Relaxed point defects in Ag2SiCdS4 (I-4)

Each is one defect in a periodic cell, named by the atoms that it adds and removes. Nearby atoms may have rearranged, and its site needn't be the most stable one. Unless it was free, the lattice is the bulk crystal's, which may come from another functional.

One S vacancy (Ag12Cd6S23Si6, charge +2), relaxed in r2SCAN+rVV10:
47
Lattice="2.8647 -8.5942 -5.3563 2.8647 8.5942 -5.3563 8.5942 -2.8647 5.3563" pbc="T T T"
Ag 5.836 -2.911 -8.062
S 4.503 -4.457 -6.563
S 4.517 1.189 -6.612
S 7.087 -1.31 -6.485
Si 5.354 -0.484 -5.765
Si 5.678 -5.768 -5.364
Si 11.412 0 -5.356
Ag 8.633 -3.104 -5.309
S 10.044 -1.226 -4.254
S 4.388 -6.997 -4.213
S 4.395 -1.325 -4.156
S 4.491 4.393 -4.243
S 6.951 -4.563 -4.137
S 12.701 -4.49 -4.04
Cd 5.694 -8.579 -2.803
Cd 11.305 -2.812 -2.781
Ag 2.858 -5.685 -2.736
Cd 5.754 -2.928 -2.664
Ag 2.808 0.059 -2.708
Ag 8.593 -5.703 -2.583
Ag 9.074 -0.179 -2.285
Cd 5.504 3.311 -2.267
S 7.296 -7.404 -1.253
S 4.123 -4.198 -1.191
S 9.858 -4.084 -1.153
S 1.706 -1.611 -1.195
S 7.346 -1.587 -1.233
S 4.102 1.586 -1.189
S 7.532 4.191 -1.227
S 9.89 -9.809 -1.096
S 9.932 1.744 -1.139
Ag 6.152 -5.42 -0.378
Ag 11.422 -0.046 -0.06
Ag 11.33 -5.877 -0.013
Si 2.911 -2.895 -0.01
Si 8.603 -2.808 0.007
Ag 5.734 -0.03 0.021
Ag 11.432 5.597 0.021
Si 8.61 2.875 0.072
S 7.364 -3.996 1.248
S 4.124 -1.653 1.208
S 9.837 -1.548 1.199
S 7.288 1.653 1.189
S 9.726 -7.369 1.275
Cd 8.626 -5.608 2.681
Ag 5.823 -2.669 2.683
Cd 8.549 0.052 2.69

One S vacancy (Ag12Cd6S23Si6), relaxed in r2SCAN+rVV10:
47
Lattice="2.8647 -8.5942 -5.3563 2.8647 8.5942 -5.3563 8.5942 -2.8647 5.3563" pbc="T T T"
Ag 5.774 -2.889 -8.069
Ag 5.765 2.767 -8.061
S 4.519 -4.47 -6.537
S 7.046 -1.283 -6.492
S 4.64 1.266 -6.353
Si 5.817 -5.743 -5.404
Ag 2.897 -2.855 -5.308
Si 11.4 0.019 -5.256
Si 5.741 5.678 -5.34
Ag 8.711 -2.84 -5.249
Si 5.916 -0.021 -5.161
Ag 8.345 2.68 -5.143
S 4.546 -7.012 -4.226
S 12.682 -4.515 -4.185
S 7.034 -4.527 -4.143
S 4.57 -1.284 -4.069
S 4.555 4.387 -4.116
S 10.122 -1.101 -3.952
Ag 7.801 0.494 -3.431
Cd 6.038 2.627 -2.939
Cd 5.768 -8.611 -2.671
Ag 2.862 -0.031 -2.661
Cd 11.371 2.85 -2.669
Ag 8.588 5.715 -2.665
Ag 8.624 -5.753 -2.577
Cd 5.795 -2.95 -2.582
Cd 11.558 -2.773 -2.591
S 9.6 1.522 -1.395
S 7.49 -1.541 -1.341
S 4.195 1.655 -1.314
S 9.902 -4.087 -1.172
S 1.618 -1.695 -1.2
S 7.278 4.098 -1.223
S 9.753 -9.815 -1.142
S 7.27 -7.294 -1.072
S 4.14 -4.21 -1.135
Ag 5.781 -0.029 -0.151
Si 8.614 -2.813 -0.027
Ag 11.344 0.139 -0.027
Si 8.546 2.84 -0.049
Ag 11.447 5.718 0.004
S 7.337 -4.07 1.141
S 4.14 -1.623 1.157
S 9.861 -1.591 1.217
S 7.318 1.607 1.198
S 9.855 -7.352 1.256
Cd 8.577 0.006 2.726

One S vacancy (Ag12Cd6S23Si6, charge -2), relaxed in r2SCAN+rVV10:
47
Lattice="2.8647 -8.5942 -5.3563 2.8647 8.5942 -5.3563 8.5942 -2.8647 5.3563" pbc="T T T"
Ag 5.748 -0.063 -10.642
Ag 5.704 -3.183 -8.174
Cd 8.52 -0.128 -8.013
Ag 5.677 2.803 -7.946
S 6.848 -1.445 -6.692
S 4.44 -4.563 -6.501
S 4.565 1.182 -6.368
Si 5.776 -5.81 -5.371
Ag 8.492 -2.788 -5.295
Si 11.355 -0.015 -5.291
Ag 2.913 3.019 -5.298
Si 5.845 -0.185 -5.171
Ag 8.766 2.767 -5.129
S 4.347 -1.426 -4.171
S 4.48 -7.003 -4.129
S 6.925 -4.515 -4.102
S 4.722 4.37 -4.08
S 12.71 -4.487 -4.022
S 10.037 -1.101 -4.017
Ag 7.83 0.502 -3.851
Cd 6.829 2.943 -3.267
Ag 8.599 -5.683 -2.64
Cd 5.757 -2.801 -2.608
Cd 11.481 -2.723 -2.599
Ag 2.992 0.026 -2.589
Cd 11.286 2.87 -2.639
Ag 8.438 5.669 -2.601
S 7.509 -1.469 -1.33
S 4.227 1.776 -1.299
S 7.32 -7.374 -1.231
S 4.17 -4.145 -1.188
S 9.843 -4.061 -1.179
S 1.618 -1.676 -1.211
S 9.748 -9.89 -1.097
S 9.727 1.575 -1.145
S 7.266 4.134 -0.969
Ag 5.781 0.079 -0.191
Ag 11.337 -5.845 0.034
Si 2.899 -2.902 -0.012
Si 8.634 -2.732 -0.026
Si 8.601 2.878 0.097
S 4.166 -1.583 1.122
S 7.385 -3.925 1.222
S 9.931 -1.574 1.217
S 9.748 -7.381 1.284
S 7.352 1.601 1.293
Cd 8.556 -0.093 2.734

One S vacancy (Ag12Cd6S23Si6, charge -1, atomic moments summing to 0.6 μB), relaxed in r2SCAN+rVV10:
47
Lattice="2.8647 -8.5942 -5.3563 2.8647 8.5942 -5.3563 8.5942 -2.8647 5.3563" pbc="T T T"
Ag 5.736 -0.027 -10.662
Ag 5.704 -3.097 -8.209
Cd 8.605 -0.069 -8.028
Ag 5.75 2.756 -8.028
S 6.919 -1.398 -6.688
S 4.483 -4.519 -6.532
S 4.578 1.225 -6.389
Si 5.828 -5.763 -5.416
Ag 8.578 -2.789 -5.305
Si 5.851 -0.146 -5.268
Si 11.354 0.026 -5.263
Ag 2.816 3.031 -5.257
Ag 8.482 2.854 -5.057
S 4.555 -7.008 -4.206
S 4.461 -1.379 -4.16
S 7.004 -4.513 -4.137
S 12.683 -4.454 -4.081
S 4.682 4.375 -4.097
S 10.044 -1.086 -3.985
Ag 7.824 0.448 -3.803
Cd 6.426 2.679 -3.073
Ag 8.579 -5.751 -2.592
Cd 5.8 -2.869 -2.608
Cd 11.459 -2.742 -2.575
Ag 2.991 0.007 -2.619
Cd 11.367 2.857 -2.589
Ag 8.507 5.701 -2.603
S 4.263 1.762 -1.351
S 7.5 -1.518 -1.301
S 4.162 -4.171 -1.188
S 9.848 -4.099 -1.157
S 1.657 -1.659 -1.188
S 9.697 1.567 -1.21
S 9.733 -9.828 -1.102
S 7.239 -7.301 -1.099
S 7.281 4.124 -1.08
Ag 5.79 0.062 -0.183
Ag 11.398 -5.813 0.042
Si 2.919 -2.902 0.006
Si 8.608 -2.796 0.001
Si 8.586 2.88 0.047
S 4.194 -1.596 1.134
S 7.368 -4.02 1.241
S 9.892 -1.614 1.246
S 9.791 -7.372 1.295
S 7.342 1.621 1.266
Cd 8.559 -0.05 2.73

One S vacancy (Ag12Cd6S23Si6, charge +1, atomic moments summing to 0.6 μB), loosely relaxed in r2SCAN+rVV10:
47
Lattice="2.8647 -8.5942 -5.3563 2.8647 8.5942 -5.3563 8.5942 -2.8647 5.3563" pbc="T T T"
Cd 8.433 -0.026 -8.068
Ag 5.839 -2.627 -7.94
S 4.566 -4.473 -6.579
S 4.548 1.143 -6.619
S 7.189 -1.201 -6.219
Si 5.094 -0.83 -5.975
Ag 2.929 2.701 -5.451
Ag 8.669 -3.176 -5.414
Si 5.691 -5.782 -5.335
Ag 2.98 -2.819 -5.303
Si 5.737 5.668 -5.327
Ag 2.901 8.441 -5.348
S 10.077 -1.21 -4.305
S 4.374 -6.979 -4.178
S 4.36 4.479 -4.18
S 6.94 -4.542 -4.123
S 12.656 -4.46 -4.11
S 4.503 -1.153 -3.95
Cd 11.344 -2.721 -2.769
Ag 2.768 -5.655 -2.724
Ag 2.727 0.139 -2.696
Ag 8.649 -5.624 -2.614
Cd 5.641 -2.979 -2.643
Ag 9.005 -0.183 -2.358
Cd 5.439 3.265 -2.32
S 7.375 -7.408 -1.355
S 7.328 -1.644 -1.257
S 7.539 4.103 -1.342
S 1.713 -1.661 -1.225
S 9.915 -9.825 -1.107
S 4.097 -4.28 -1.085
S 9.898 -4.06 -1.145
S 4.115 1.546 -1.13
S 9.961 1.664 -1.128
Ag 6.173 -5.52 -0.348
Si 8.582 -8.571 -0.034
Si 8.602 -2.822 0
Ag 5.761 -0.099 0.036
Si 8.622 2.846 0.023
S 9.803 -7.286 1.146
S 7.356 -4.008 1.249
S 4.052 -1.63 1.225
S 9.782 -1.508 1.188
S 7.284 1.657 1.16
Cd 8.618 -5.67 2.659
Ag 5.797 -2.62 2.651
Cd 8.547 0.107 2.713

One S vacancy (Ag12Cd6S23Si6, charge +2), relaxed in HSE06:
47
Lattice="2.8647 -8.5942 -5.3563 2.8647 8.5942 -5.3563 8.5942 -2.8647 5.3563" pbc="T T T"
Ag 5.843 -2.895 -8.078
S 4.521 -4.448 -6.561
S 4.528 1.184 -6.625
S 7.083 -1.29 -6.472
Si 5.355 -0.475 -5.768
Si 5.691 -5.755 -5.368
Si 11.409 0.005 -5.355
Ag 8.654 -3.111 -5.291
S 4.407 -6.994 -4.232
S 4.413 -1.297 -4.155
S 10.061 -1.222 -4.241
S 4.509 4.394 -4.229
S 6.952 -4.559 -4.137
S 12.687 -4.497 -4.051
Cd 5.696 -8.563 -2.796
Ag 2.882 -5.661 -2.767
Cd 11.305 -2.822 -2.778
Cd 5.744 -2.932 -2.673
Ag 2.795 0.078 -2.706
Ag 8.619 -5.696 -2.593
Ag 8.981 -0.119 -2.346
Cd 5.542 3.257 -2.299
S 7.308 -7.391 -1.247
S 4.132 -4.193 -1.18
S 1.708 -1.634 -1.2
S 7.345 -1.604 -1.242
S 4.106 1.597 -1.188
S 7.532 4.166 -1.227
S 9.88 -9.798 -1.096
S 9.863 -4.073 -1.144
S 9.934 1.721 -1.126
Ag 6.093 -5.486 -0.288
Ag 11.34 -5.883 -0.009
Si 2.911 -2.901 -0.007
Si 8.601 -2.807 0
Ag 11.438 -0.064 -0.025
Ag 5.733 -0.043 0.01
Ag 11.433 5.588 0.012
Si 8.612 2.86 0.07
S 7.367 -3.994 1.237
S 4.105 -1.652 1.211
S 9.808 -1.543 1.201
S 7.297 1.643 1.183
S 9.716 -7.363 1.269
Cd 8.604 -5.611 2.685
Ag 5.819 -2.667 2.681
Cd 8.552 0.072 2.709

One S vacancy (Ag12Cd6S23Si6, charge +1, atomic moments summing to 0.6 μB), relaxed in HSE06:
47
Lattice="2.8647 -8.5942 -5.3563 2.8647 8.5942 -5.3563 8.5942 -2.8647 5.3563" pbc="T T T"
Cd 8.446 -0.016 -8.065
Ag 5.838 -2.636 -7.936
S 4.565 -4.476 -6.56
S 4.539 1.135 -6.622
S 7.184 -1.179 -6.235
Si 5.098 -0.826 -5.982
Ag 8.668 -3.16 -5.407
Ag 2.936 2.701 -5.422
Ag 2.896 8.439 -5.353
Si 5.693 -5.779 -5.329
Ag 2.976 -2.815 -5.3
Si 5.739 5.672 -5.326
S 10.099 -1.203 -4.298
S 4.385 -6.982 -4.182
S 4.385 4.486 -4.166
S 6.937 -4.541 -4.128
S 12.655 -4.472 -4.121
S 4.508 -1.151 -3.966
Cd 11.357 -2.734 -2.768
Ag 2.782 -5.653 -2.73
Cd 5.641 -2.968 -2.655
Ag 2.73 0.135 -2.697
Ag 8.661 -5.622 -2.622
Ag 8.971 -0.173 -2.379
Cd 5.45 3.247 -2.322
S 7.381 -7.404 -1.34
S 7.335 -1.655 -1.253
S 7.526 4.092 -1.327
S 1.708 -1.674 -1.223
S 9.91 -9.813 -1.119
S 4.1 -4.259 -1.09
S 9.89 -4.045 -1.141
S 4.107 1.564 -1.13
S 9.951 1.654 -1.127
Ag 6.153 -5.537 -0.322
Si 8.588 -8.57 -0.037
Si 8.6 -2.819 0.005
Ag 5.758 -0.103 0.021
Si 8.621 2.841 0.019
S 9.794 -7.289 1.15
S 7.362 -4.014 1.239
S 4.05 -1.632 1.221
S 9.777 -1.513 1.189
S 7.294 1.649 1.151
Ag 5.797 -2.632 2.649
Cd 8.602 -5.673 2.664
Cd 8.554 0.114 2.717

One S vacancy (Ag12Cd6S23Si6), loosely relaxed in HSE06:
47
Lattice="2.8647 -8.5942 -5.3563 2.8647 8.5942 -5.3563 8.5942 -2.8647 5.3563" pbc="T T T"
Ag 5.776 -2.875 -8.058
Ag 5.766 2.773 -8.068
S 4.524 -4.486 -6.534
S 7.047 -1.252 -6.474
S 4.631 1.256 -6.366
Si 5.814 -5.748 -5.399
Ag 2.907 -2.855 -5.303
Ag 8.711 -2.849 -5.256
Si 11.416 0.021 -5.265
Si 5.741 5.681 -5.34
Si 5.91 0.006 -5.165
Ag 8.357 2.695 -5.164
S 4.55 -7.015 -4.228
S 12.683 -4.516 -4.194
S 7.026 -4.531 -4.15
S 4.587 -1.262 -4.073
S 4.549 4.397 -4.134
S 10.15 -1.112 -3.982
Ag 7.827 0.465 -3.41
Cd 5.999 2.638 -2.934
Cd 5.77 -8.61 -2.673
Ag 2.859 -0.033 -2.661
Cd 11.382 2.855 -2.676
Ag 8.587 5.717 -2.665
Ag 8.619 -5.749 -2.577
Cd 5.792 -2.952 -2.592
Cd 11.548 -2.789 -2.598
S 9.608 1.565 -1.383
S 7.478 -1.579 -1.321
S 4.184 1.646 -1.299
S 9.902 -4.084 -1.16
S 1.62 -1.704 -1.196
S 7.286 4.08 -1.225
S 9.759 -9.811 -1.146
S 7.276 -7.311 -1.071
S 4.135 -4.191 -1.137
Ag 5.779 -0.04 -0.139
Si 8.623 -2.82 -0.015
Ag 11.335 0.136 -0.032
Si 8.537 2.842 -0.032
Ag 11.45 5.718 -0.002
S 7.343 -4.067 1.145
S 9.853 -7.351 1.246
S 4.13 -1.626 1.154
S 9.851 -1.595 1.225
S 7.314 1.605 1.201
Cd 8.574 0.01 2.727

One S vacancy (Ag12Cd6S23Si6, charge -1, atomic moments summing to 0.6 μB), relaxed in HSE06:
47
Lattice="2.8647 -8.5942 -5.3563 2.8647 8.5942 -5.3563 8.5942 -2.8647 5.3563" pbc="T T T"
Ag 5.738 -0.029 -10.667
Ag 5.709 -3.087 -8.197
Cd 8.609 -0.068 -8.031
Ag 5.759 2.763 -8.033
S 6.928 -1.381 -6.681
S 4.489 -4.531 -6.528
S 4.577 1.216 -6.405
Si 5.825 -5.765 -5.41
Ag 8.58 -2.797 -5.308
Si 5.846 -0.138 -5.282
Si 11.37 0.023 -5.264
Ag 2.817 3.023 -5.268
Ag 8.48 2.854 -5.069
S 4.562 -7.013 -4.212
S 4.475 -1.369 -4.169
S 6.996 -4.516 -4.142
S 12.69 -4.456 -4.084
S 4.677 4.391 -4.115
S 10.066 -1.096 -4.006
Ag 7.828 0.424 -3.777
Cd 6.386 2.7 -3.063
Ag 8.572 -5.75 -2.589
Cd 5.795 -2.869 -2.612
Cd 11.457 -2.754 -2.581
Ag 2.988 0.006 -2.624
Cd 11.371 2.865 -2.599
Ag 8.508 5.701 -2.607
S 7.491 -1.549 -1.288
S 4.251 1.754 -1.339
S 4.159 -4.154 -1.181
S 1.656 -1.664 -1.19
S 9.704 1.608 -1.196
S 9.737 -9.826 -1.103
S 7.246 -7.323 -1.09
S 9.847 -4.091 -1.149
S 7.295 4.112 -1.078
Ag 5.793 0.058 -0.171
Ag 11.405 -5.813 0.044
Si 2.916 -2.893 0.001
Si 8.613 -2.802 0.012
Si 8.583 2.887 0.068
S 4.185 -1.598 1.127
S 7.369 -4.019 1.237
S 9.879 -1.612 1.248
S 9.791 -7.37 1.288
S 7.34 1.624 1.268
Cd 8.556 -0.049 2.733

One S vacancy (Ag12Cd6S23Si6, charge -2), relaxed in HSE06:
47
Lattice="2.8647 -8.5942 -5.3563 2.8647 8.5942 -5.3563 8.5942 -2.8647 5.3563" pbc="T T T"
Ag 5.75 -0.072 -10.642
Ag 5.704 -3.184 -8.177
Cd 8.526 -0.131 -8.01
Ag 5.697 2.8 -7.954
S 6.85 -1.441 -6.701
S 4.439 -4.573 -6.502
S 4.563 1.174 -6.386
Si 5.767 -5.799 -5.36
Ag 8.493 -2.794 -5.305
Si 11.37 -0.018 -5.286
Ag 2.917 3.013 -5.296
Si 5.844 -0.186 -5.195
Ag 8.76 2.775 -5.138
S 4.359 -1.419 -4.187
S 4.496 -7.02 -4.143
S 6.922 -4.513 -4.103
S 4.726 4.387 -4.099
S 12.709 -4.482 -4.021
S 10.054 -1.113 -4.038
Ag 7.833 0.478 -3.839
Cd 6.8 2.948 -3.255
Ag 8.59 -5.682 -2.635
Cd 5.745 -2.798 -2.614
Cd 11.477 -2.728 -2.6
Ag 3 0.026 -2.589
Cd 11.29 2.876 -2.647
Ag 8.44 5.683 -2.599
S 7.495 -1.503 -1.315
S 4.207 1.779 -1.279
S 7.323 -7.393 -1.212
S 4.166 -4.13 -1.184
S 9.839 -4.054 -1.171
S 1.619 -1.68 -1.213
S 9.756 -9.886 -1.089
S 9.743 1.618 -1.128
S 7.284 4.126 -0.972
Ag 5.779 0.082 -0.186
Ag 11.339 -5.844 0.035
Si 2.901 -2.891 -0.018
Si 8.634 -2.74 -0.013
Si 8.6 2.887 0.115
S 4.16 -1.582 1.115
S 7.383 -3.924 1.224
S 9.92 -1.578 1.22
S 9.749 -7.381 1.282
S 7.349 1.61 1.293
Cd 8.549 -0.094 2.733
